Relaxed structures from a DFT study of these cases:
- the reaction O-H* + Hf(OtBu)4 → O-Hf(OtBu)3* + tBuOH (Hf(OtBu)4 = tetrakis(tert-butoxo)hafnium) at a full inhibitor layer of (dimethylamino)trimethylsilane (bound by SiMe3(NMe2) + H* → SiC3H9* + C2H7N; 2.8 per nm²), less one molecule per cell, on amorphous SiO2 with 4.1 OH per nm²
- tetrakis(tert-butoxo)hafnium adsorbed on a full inhibitor layer of (dimethylamino)trimethylsilane (bound by SiMe3(NMe2) + H* → SiC3H9* + C2H7N; 2.8 per nm²), less one molecule per cell, on amorphous SiO2 with 4.1 OH per nm²
- the reaction O-[C3H9Si]* + Hf(OtBu)4 → O-Hf(OtBu)3* + [C3H9Si]OtBu (Hf(OtBu)4 = tetrakis(tert-butoxo)hafnium) at a full inhibitor layer of (dimethylamino)trimethylsilane (bound by SiMe3(NMe2) + H* → SiC3H9* + C2H7N; 2.8 per nm²), less one molecule per cell, on amorphous SiO2 with 4.1 OH per nm²
- the reaction O-[C3H9Si]* + Hf(OtBu)4 → O-Hf(OtBu)3* + [C3H9Si]OtBu (Hf(OtBu)4 = tetrakis(tert-butoxo)hafnium) at a full inhibitor layer of (dimethylamino)trimethylsilane (bound by SiMe3(NMe2) + H* → SiC3H9* + C2H7N; 2.8 per nm²) on amorphous SiO2 with 4.1 OH per nm²
- the reaction O-H* + Hf(OtBu)4 → O-Hf(OtBu)3* + tBuOH (Hf(OtBu)4 = tetrakis(tert-butoxo)hafnium) at a full inhibitor layer of (dimethylamino)trimethylsilane (bound by SiMe3(NMe2) + H* → SiC3H9* + C2H7N; 2.8 per nm²) on amorphous SiO2 with 4.1 OH per nm²
- tetrakis(tert-butoxo)hafnium adsorbed on a full inhibitor layer of (dimethylamino)trimethylsilane (bound by SiMe3(NMe2) + H* → SiC3H9* + C2H7N; 2.8 per nm²) on amorphous SiO2 with 4.1 OH per nm²

They can include metastable forms and reference structures, such as a clean host or a free molecule. Learned potentials proposed many of the starting structures, and made any amorphous part.

A slab (C21H62HfO63Si32), relaxed in r2SCAN+rVV10 with the first 34 atoms held:
179
Lattice="12.0481 0 0 -0.1842 12.0409 0 0 0 32.5" pbc="T T F"
H 6.495 8.504 6
H 1.397 2.37 6.221
H 5.891 4.253 6.189
H 11.44 11.547 6.236
O 0.269 11.591 6.618
O 0.771 2.226 6.933
O 8.161 3.645 7.092
H 10.633 4.226 7.212
Si 6.606 3.958 7.436
Si 6.571 8.685 7.449
Si 0.771 0.764 7.654
O 7.192 10.182 7.744
H 2.94 4.14 7.884
Si 9.444 3.98 8.027
O 5.941 2.668 8.148
O 7.549 7.546 8.092
O 5.076 8.57 8.086
O 2.237 0.405 8.21
O 6.488 5.182 8.481
O 9.145 0.083 8.704
O 11.695 0.874 8.784
O 9.067 5.368 8.81
O 3.884 10.753 8.875
O 9.703 2.679 8.951
Si 7.654 6.183 8.968
Si 7.948 10.878 9.001
Si 3.326 0.06 9.347
Si 10.2 1.178 9.301
Si 4.285 9.267 9.312
O 8.806 9.659 9.647
O 2.968 8.441 9.835
O 6.863 11.426 10.101
O 5.329 9.28 10.562
O 2.308 11.819 10.685
Si 3.005 4.309 9.33
O 2.986 5.902 9.484
O 4.466 1.169 9.663
Si 5.352 2.523 9.656
O 4.375 3.756 9.983
O 1.797 3.599 10.144
O 7.328 6.457 10.527
Si 2.834 7.031 10.601
O 6.541 2.645 10.758
O 10.354 1.119 10.907
Si 9.232 9.493 11.201
O 1.403 6.786 11.342
O 10.712 10.059 11.428
O 11.751 3.311 11.568
O 4.134 7.04 11.591
O 9.043 3.193 11.746
Si 1.322 3.339 11.673
O 9.042 7.981 11.717
Si 7.125 11.474 11.714
Si 10.464 2.398 11.912
Si 4.985 8.4 11.919
Si 7.603 2.467 11.962
Si 7.711 7.085 11.959
Si 2.033 0.316 12.134
O 7.901 0.882 12.063
O 8.223 10.377 12.086
O 1.986 1.946 12.21
O 0.361 11.834 12.4
O 6.424 7.949 12.529
O 1.78 4.58 12.647
Si 1.226 6.113 12.828
Si 11.396 10.647 12.771
O 5.926 11.19 12.767
O 4 9.257 12.872
O 8.066 5.98 13.068
O 2.836 11.685 13.232
O 0.162 9.361 13.324
O 10.72 1.887 13.41
O 7.064 2.867 13.438
O 11.84 5.99 13.582
O 1.966 7.262 13.733
O 10.292 11.313 13.767
Si 3.383 10.321 13.928
Si 1.127 8.545 14.333
Si 10.233 0.745 14.443
Si 5.963 11.288 14.41
H 4.214 3.24 14.671
Si 8.441 6.045 14.657
O 6.124 0.812 14.781
O 8.696 1.146 14.8
Si 7.282 1.931 14.761
O 2.229 9.616 14.82
H 4.983 4.817 14.896
O 9.801 6.903 14.861
H 6.649 7.343 14.91
O 4.558 10.703 14.957
Si 11.355 6.522 15.074
O 7.171 10.497 15.095
O 8.783 4.613 15.293
C 4.475 3.998 15.414
O 7.19 6.745 15.435
O 0.141 7.903 15.44
H 9.655 9.298 15.363
H 0.822 3.219 15.566
H 8.088 4.086 15.729
O 11.094 0.758 15.781
H 3.539 4.389 15.823
H 1.876 1.854 15.971
H 2.988 7.296 16.039
O 7.018 2.838 16.077
O 11.667 5.541 16.303
C 1.133 2.55 16.372
C 9.513 9.59 16.402
H 4.271 8.404 16.532
Si 7.8 10.269 16.631
H 10.273 10.338 16.642
Si 5.542 3.296 16.764
C 3.674 7.549 16.845
H 4.659 0.979 16.859
Si 11.71 1.629 17.046
H 10.232 3.594 16.989
H 4.337 6.696 17.001
H 9.709 8.706 17.011
H 1.623 3.158 17.138
H 8.729 0.54 17.179
H 6.51 8.185 17.221
H 1.473 9.233 17.239
H 7.04 0.298 17.632
C 4.737 1.815 17.555
H 6.458 5.439 17.593
C 6.634 9.196 17.601
H 5.657 9.687 17.623
C 7.838 11.865 17.588
C 10.389 2.769 17.69
H 9.436 2.254 17.818
H 0.63 11.632 17.793
H 3.725 2.08 17.865
H 2.903 10.011 17.931
C 6.001 4.556 18.045
C 2.887 7.85 18.118
C 2.182 9.201 18.065
Hf 0.214 5.96 18.185
O 1.896 6.836 18.234
H 8.491 7.09 18.155
C 0.167 0.326 18.279
H 5.276 1.482 18.445
H 5.117 4.882 18.6
H 6.987 9.13 18.633
H 8.14 11.64 18.616
H 10.681 3.183 18.655
H 11.156 11.831 18.659
H 6.706 4.13 18.762
H 8.809 5.593 19.041
O 10.962 7.102 19.005
H 1.632 9.368 18.994
H 0.706 0.729 19.137
H 9.502 9.307 19.076
C 8.634 6.666 19.151
H 4.578 8.511 19.294
H 2.13 2.391 19.394
O 0.468 4.451 19.362
H 4.226 6.786 19.442
C 3.776 7.776 19.355
H 3.038 3.912 19.454
H 7.712 6.807 19.721
C 9.83 7.309 19.842
C 2.407 3.231 20.031
C 9.649 8.811 20.034
H 3.187 7.976 20.253
C 1.163 3.967 20.511
H 10.539 9.235 20.503
H 11.954 2.208 20.617
H 8.788 9.016 20.674
H 2.203 5.83 20.835
H 2.988 2.848 20.872
H 10.286 5.578 21.048
C 10.085 6.642 21.189
C 0.228 3.025 21.262
C 1.563 5.145 21.393
H 11.39 3.564 21.601
H 0.678 5.686 21.729
H 10.945 7.1 21.68
H 9.218 6.749 21.844
H 0.728 2.602 22.136
H 2.11 4.799 22.273

A slab (C9H36O60Si32), relaxed in r2SCAN+rVV10 with the first 34 atoms held:
137
Lattice="12.0481 0 0 -0.1842 12.0409 0 0 0 27.5" pbc="T T F"
H 6.495 8.504 6
H 1.397 2.37 6.221
H 5.891 4.253 6.189
H 11.44 11.547 6.235
O 0.269 11.591 6.618
O 0.771 2.226 6.933
O 8.161 3.645 7.092
H 10.633 4.226 7.212
Si 6.606 3.958 7.436
Si 6.571 8.685 7.449
Si 0.771 0.764 7.654
O 7.192 10.182 7.743
H 2.94 4.14 7.884
Si 9.444 3.98 8.027
O 5.941 2.668 8.148
O 7.549 7.546 8.092
O 5.076 8.57 8.086
O 2.237 0.405 8.21
O 6.488 5.182 8.481
O 9.145 0.083 8.704
O 11.695 0.874 8.784
O 9.067 5.368 8.81
O 3.884 10.753 8.875
O 9.703 2.679 8.951
Si 7.654 6.183 8.968
Si 7.948 10.878 9
Si 3.326 0.06 9.347
Si 10.2 1.178 9.301
Si 4.285 9.267 9.312
O 8.806 9.659 9.647
O 2.968 8.441 9.835
O 6.863 11.426 10.101
O 5.329 9.28 10.562
O 2.308 11.819 10.685
Si 3.025 4.303 9.328
O 3.056 5.898 9.451
O 4.474 1.16 9.663
Si 5.363 2.511 9.658
O 4.383 3.737 9.996
O 1.805 3.621 10.152
O 7.31 6.461 10.519
Si 2.867 7.019 10.568
O 6.561 2.628 10.757
O 10.329 1.073 10.904
O 1.417 6.766 11.25
Si 9.2 9.483 11.219
O 10.674 10.036 11.514
O 11.747 3.244 11.552
O 4.137 7.038 11.588
Si 1.318 3.321 11.67
O 9.018 7.967 11.725
Si 7.099 11.476 11.715
O 9.064 3.163 11.813
Si 10.48 2.323 11.919
Si 4.976 8.405 11.924
Si 7.595 2.442 11.983
Si 7.671 7.093 11.958
Si 1.993 0.291 12.131
O 7.916 0.869 12.081
O 8.172 10.357 12.093
O 1.984 1.928 12.202
O 0.301 11.847 12.373
O 6.413 7.97 12.52
O 1.703 4.581 12.648
Si 1.178 6.133 12.729
O 5.862 11.271 12.736
Si 11.367 10.657 12.838
O 3.99 9.259 12.877
O 7.978 5.949 13.038
O 11.715 6.144 13.318
O 2.729 11.614 13.258
O 10.708 1.85 13.433
O 7.061 2.881 13.447
O 0.175 9.416 13.427
H 9.388 3.846 13.603
O 1.927 7.23 13.682
O 10.286 11.326 13.863
Si 3.356 10.283 13.959
Si 1.123 8.492 14.365
Si 5.919 11.353 14.384
Si 10.194 0.764 14.526
O 9.402 4.253 14.479
Si 8.617 5.69 14.5
H 4.141 3.469 14.701
O 6.098 0.867 14.804
Si 7.252 1.995 14.822
O 9.725 6.829 14.85
O 8.664 1.195 14.869
Si 11.306 6.486 14.886
O 2.272 9.501 14.886
O 4.524 10.761 14.948
H 2.004 1.518 14.986
H 5.025 4.972 15.001
O 7.153 10.544 14.993
H 0.958 2.942 15.062
O 0.116 7.773 15.414
C 4.447 4.177 15.476
C 1.473 2.19 15.665
H 11.154 4.464 15.67
O 7.522 5.656 15.676
H 9.651 9.093 15.653
O 11.01 0.868 15.887
H 3.539 4.628 15.885
O 11.679 5.251 15.866
H 7.364 4.74 15.96
O 6.942 2.94 16.098
H 2.225 2.715 16.253
H 6.627 7.751 16.284
C 9.366 9.642 16.549
Si 7.557 10.042 16.54
H 9.976 10.546 16.602
H 1.184 11.087 16.572
H 4.363 1.112 16.798
Si 0.301 1.269 16.775
Si 5.455 3.359 16.809
H 5.425 8.88 16.929
C 6.479 8.591 16.963
H 9.617 9.018 17.411
C 0.88 11.735 17.398
H 7.939 0.303 17.47
C 4.616 1.87 17.54
C 7.2 11.437 17.723
H 6.135 11.676 17.733
H 6.276 5.482 17.831
H 11.408 3.302 17.855
H 3.691 2.194 18.027
H 6.697 8.235 17.974
H 0.185 11.171 18.025
H 1.773 11.944 17.992
C 11.777 2.331 18.19
C 5.871 4.535 18.187
H 5.242 1.414 18.309
H 10.977 1.837 18.747
H 7.481 11.147 18.739
H 4.964 4.754 18.757
H 0.551 2.517 18.885
H 6.592 4.088 18.876

A slab (C25H72HfO64Si32), relaxed in r2SCAN+rVV10 with the first 34 atoms held:
194
Lattice="12.0481 0 0 -0.1842 12.0409 0 0 0 32.5" pbc="T T F"
H 6.495 8.504 6
H 1.397 2.37 6.221
H 5.891 4.253 6.189
H 11.44 11.547 6.236
O 0.269 11.591 6.618
O 0.771 2.226 6.933
O 8.161 3.645 7.092
H 10.633 4.226 7.212
Si 6.606 3.958 7.436
Si 6.571 8.685 7.449
Si 0.771 0.764 7.654
O 7.192 10.182 7.744
H 2.94 4.14 7.884
Si 9.444 3.98 8.027
O 5.941 2.668 8.148
O 7.549 7.546 8.092
O 5.076 8.57 8.086
O 2.237 0.405 8.21
O 6.488 5.182 8.481
O 9.145 0.083 8.704
O 11.695 0.874 8.784
O 9.067 5.368 8.81
O 3.884 10.753 8.875
O 9.703 2.679 8.951
Si 7.654 6.183 8.968
Si 7.948 10.878 9.001
Si 3.326 0.06 9.347
Si 10.2 1.178 9.301
Si 4.285 9.267 9.312
O 8.806 9.659 9.647
O 2.968 8.441 9.835
O 6.863 11.426 10.101
O 5.329 9.28 10.562
O 2.308 11.819 10.685
Si 3.001 4.331 9.311
O 3.076 5.921 9.449
Si 5.331 2.525 9.639
O 4.473 1.156 9.664
O 4.328 3.725 9.992
O 1.742 3.688 10.096
O 7.358 6.453 10.524
Si 2.86 7.029 10.573
O 6.532 2.713 10.699
O 10.336 1.073 10.903
O 1.39 6.78 11.221
Si 9.248 9.523 11.206
O 10.715 10.098 11.528
O 9.061 3.234 11.588
O 11.75 3.266 11.55
Si 1.319 3.362 11.623
O 4.112 7.06 11.617
O 9.057 8.013 11.726
Si 10.435 2.391 11.831
Si 7.113 11.501 11.78
Si 7.606 2.549 11.874
Si 5.004 8.401 11.928
O 7.832 0.96 12.031
Si 7.743 7.085 11.955
Si 1.986 0.338 12.104
O 2.027 1.971 12.095
O 8.273 10.445 12.076
O 0.281 11.957 12.41
O 6.441 7.916 12.485
O 1.722 4.614 12.604
Si 1.17 6.155 12.707
O 4.077 9.306 12.893
Si 11.342 10.764 12.868
O 8.147 5.944 13.009
O 6.135 11.164 13.053
O 2.718 11.645 13.213
O 7.168 3.119 13.32
O 10.516 1.984 13.381
O 11.733 6.118 13.361
O 0.126 9.526 13.504
O 1.9 7.292 13.626
H 9.75 3.637 13.894
Si 3.371 10.335 13.922
O 10.263 11.46 13.9
H 4.214 3.791 14.054
H 0.53 2.668 14.229
Si 1.115 8.548 14.344
O 5.85 1.191 14.371
Si 10.05 0.905 14.509
Si 8.707 5.618 14.492
H 2.077 1.894 14.569
Si 7.119 2.149 14.639
O 9.532 4.219 14.628
H 5.035 5.249 14.626
H 8.514 8.9 14.567
Si 5.832 11.642 14.661
O 8.489 1.267 14.785
H 7.251 7.678 14.83
H 6.836 9.355 14.809
O 2.303 9.514 14.833
C 4.378 4.43 14.926
Si 11.373 6.476 14.94
O 9.785 6.757 14.948
C 1.237 2.42 15.018
O 4.425 10.906 14.968
C 7.608 8.658 15.121
H 3.409 4.858 15.2
H 1.618 3.362 15.413
O 0.142 7.811 15.416
O 7.516 5.553 15.571
H 4.934 8.125 15.635
H 0.613 11.158 15.722
H 3.813 1.377 15.781
H 7.278 4.626 15.789
O 10.854 1.195 15.864
O 6.698 3.064 15.901
H 11.282 4.512 15.876
O 11.832 5.302 15.957
O 6.632 11.483 16.034
Si 5.098 3.437 16.327
Si 0.388 1.437 16.353
H 5.936 6.874 16.396
C 5.072 7.521 16.534
H 9.912 9.905 16.483
H 4.194 6.883 16.643
C 0.873 11.763 16.592
C 4.085 1.932 16.675
H 1.957 11.722 16.71
Si 7.87 8.822 16.949
H 8.855 11.217 16.85
H 3.943 10.021 17.012
H 9.325 2.939 17.092
H 3.166 2.264 17.163
C 9.122 10.209 17.183
H 4.585 1.257 17.37
H 0.416 11.289 17.466
H 9.62 7.224 17.583
H 8.056 6.433 17.674
H 3.061 8.67 17.728
O 6.39 9.271 17.667
H 5.96 5.215 17.834
C 5.175 8.407 17.761
C 3.951 9.296 17.823
C 0.459 2.47 17.908
H 1.37 3.072 17.888
H 8.031 3.869 17.86
C 5.274 4.375 17.915
C 8.576 7.367 17.871
H 11.672 3.168 17.965
C 8.928 3.282 18.049
H 9.567 10.261 18.172
Hf 6.705 11.507 18.199
O 7.692 1.232 18.281
H 4.309 4.757 18.257
H 10.323 0.948 18.351
H 9.662 3.932 18.531
H 2.667 0.768 18.736
H 5.659 3.697 18.677
H 0.465 1.877 18.82
H 3.909 9.821 18.768
C 8.602 2.096 18.95
H 8.55 7.57 18.943
O 4.978 11.876 18.971
H 6.161 6.972 19.071
C 5.285 7.619 19.053
H 4.397 6.996 19.178
H 2.392 11.102 19.176
C 9.853 1.294 19.272
C 2.825 0.056 19.542
H 4.432 2.26 19.73
H 10.568 1.89 19.839
O 7.616 10.788 19.779
H 9.569 0.427 19.858
H 5.342 8.308 19.893
C 4.265 0.132 20.042
H 7.075 3.177 20.048
H 9.727 9.056 19.981
C 7.98 2.604 20.248
H 10.265 10.707 20.328
H 2.14 0.301 20.357
C 4.544 1.543 20.544
H 7.456 8.278 20.679
C 9.672 9.872 20.702
H 8.684 3.254 20.773
H 4.065 10.154 20.844
H 5.557 1.616 20.937
H 7.729 1.769 20.9
C 8.218 10.283 20.961
C 4.297 11.17 21.17
H 3.842 1.811 21.337
C 7.45 9.053 21.443
H 5.335 11.198 21.495
H 10.127 9.527 21.633
H 6.414 9.306 21.669
H 9.011 0.157 21.805
H 3.655 11.41 22.02
C 8.191 11.35 22.058
H 7.176 11.717 22.215
H 7.91 8.649 22.347
H 8.55 10.929 23

A slab (C18H54HfO63Si31), relaxed in r2SCAN+rVV10 with the first 34 atoms held:
167
Lattice="12.0481 0 0 -0.1842 12.0409 0 0 0 32.5" pbc="T T F"
H 6.495 8.504 6
H 1.397 2.37 6.221
H 5.891 4.253 6.189
H 11.44 11.547 6.236
O 0.269 11.591 6.618
O 0.771 2.226 6.933
O 8.161 3.645 7.092
H 10.633 4.226 7.212
Si 6.606 3.958 7.436
Si 6.571 8.685 7.449
Si 0.771 0.764 7.654
O 7.192 10.182 7.744
H 2.94 4.14 7.884
Si 9.444 3.98 8.027
O 5.941 2.668 8.148
O 7.549 7.546 8.092
O 5.076 8.57 8.086
O 2.237 0.405 8.21
O 6.488 5.182 8.481
O 9.145 0.083 8.704
O 11.695 0.874 8.784
O 9.067 5.368 8.81
O 3.884 10.753 8.875
O 9.703 2.679 8.951
Si 7.654 6.183 8.968
Si 7.948 10.878 9.001
Si 3.326 0.06 9.347
Si 10.2 1.178 9.301
Si 4.285 9.267 9.312
O 8.806 9.659 9.647
O 2.968 8.441 9.835
O 6.863 11.426 10.101
O 5.329 9.28 10.562
O 2.308 11.819 10.685
Si 3.022 4.308 9.326
O 3.071 5.903 9.444
O 4.475 1.156 9.662
Si 5.36 2.51 9.655
O 4.374 3.73 9.997
O 1.791 3.646 10.15
O 7.307 6.47 10.515
Si 2.877 7.019 10.566
O 6.561 2.63 10.746
O 10.325 1.074 10.906
O 1.425 6.771 11.24
Si 9.218 9.483 11.213
O 10.685 10.056 11.504
O 11.736 3.244 11.55
O 4.147 7.037 11.586
Si 1.305 3.333 11.665
O 9.028 7.966 11.716
Si 7.104 11.454 11.723
O 9.053 3.156 11.822
Si 10.471 2.323 11.925
Si 4.978 8.408 11.925
Si 7.585 2.43 11.976
Si 7.675 7.1 11.952
Si 1.998 0.304 12.128
O 7.899 0.858 12.077
O 8.204 10.36 12.094
O 1.988 1.941 12.182
O 0.306 11.865 12.384
O 6.42 7.981 12.519
O 1.673 4.591 12.652
Si 1.162 6.149 12.717
Si 11.371 10.671 12.836
O 5.914 11.188 12.785
O 3.971 9.256 12.861
O 7.975 5.947 13.022
O 11.684 6.199 13.266
O 2.748 11.636 13.25
O 10.708 1.854 13.44
O 7.033 2.855 13.435
O 0.178 9.419 13.396
H 9.336 3.844 13.661
O 1.917 7.231 13.683
Si 3.358 10.294 13.943
O 10.306 11.331 13.889
Si 1.116 8.504 14.348
Si 5.97 11.266 14.443
Si 10.198 0.773 14.543
O 9.334 4.267 14.53
Si 8.569 5.718 14.509
H 4.131 3.514 14.583
O 6.132 0.8 14.807
H 1.933 1.486 14.842
Si 7.238 1.969 14.807
Si 11.276 6.519 14.838
O 9.693 6.845 14.838
O 8.666 1.202 14.87
H 0.934 2.947 14.916
O 2.254 9.526 14.865
O 4.525 10.725 14.948
H 4.97 5.004 15.032
O 7.13 10.45 15.175
C 4.384 4.168 15.422
O 0.09 7.797 15.39
C 1.453 2.197 15.518
H 11.138 4.486 15.593
O 7.425 5.728 15.644
H 3.45 4.578 15.814
O 11.687 5.261 15.777
O 10.996 0.902 15.917
H 7.226 4.815 15.912
O 6.872 2.945 16.044
H 4.112 8.115 16.028
H 2.246 2.716 16.056
H 4.109 1.112 16.461
H 1.214 11.18 16.603
Si 0.32 1.356 16.723
Si 5.354 3.258 16.725
H 4.955 6.838 16.913
C 4.182 7.603 16.988
Hf 7.428 9.852 17.086
H 3.223 7.119 17.191
H 3.484 10.264 17.222
C 4.55 1.673 17.285
H 10.084 6.131 17.412
O 8.782 8.525 17.44
C 0.907 11.854 17.407
H 11.345 3.398 17.724
H 5.276 1.019 17.775
H 9.102 1.704 17.84
H 11.373 8.269 17.766
O 5.791 9.176 17.758
H 6.265 5.224 17.949
H 1.983 0.04 17.996
H 3.762 1.896 18.012
H 8.44 5.989 18.048
H 0.215 11.304 18.048
C 11.917 2.541 18.088
C 4.535 8.599 18.088
O 7.88 11.384 18.135
H 7.399 1.9 18.24
C 5.685 4.336 18.206
C 3.512 9.723 18.166
C 9.443 6.357 18.262
H 2.514 9.329 18.371
H 0.784 2.936 18.539
C 9.403 7.854 18.539
C 8.372 1.64 18.648
H 4.736 4.678 18.629
C 10.814 8.412 18.691
H 11.338 2.06 18.877
H 10.775 9.48 18.911
H 6.224 3.794 18.986
H 3.781 10.421 18.963
H 10.267 11.907 19.027
H 9.837 5.825 19.131
C 8.338 0.228 19.212
H 8.634 2.368 19.42
H 5.396 7.088 19.376
C 4.668 7.898 19.435
H 11.344 7.909 19.503
H 3.708 7.475 19.739
H 7.582 7.662 19.688
H 6.263 0.321 19.811
C 8.574 8.102 19.799
C 9.51 11.913 19.812
H 8.454 9.173 19.977
H 4.993 8.607 20.198
C 7.232 0.079 20.252
H 9.49 10.931 20.283
H 9.982 0.606 20.568
H 7.008 11.094 20.622
H 9.053 7.661 20.675
H 7.404 0.746 21.098
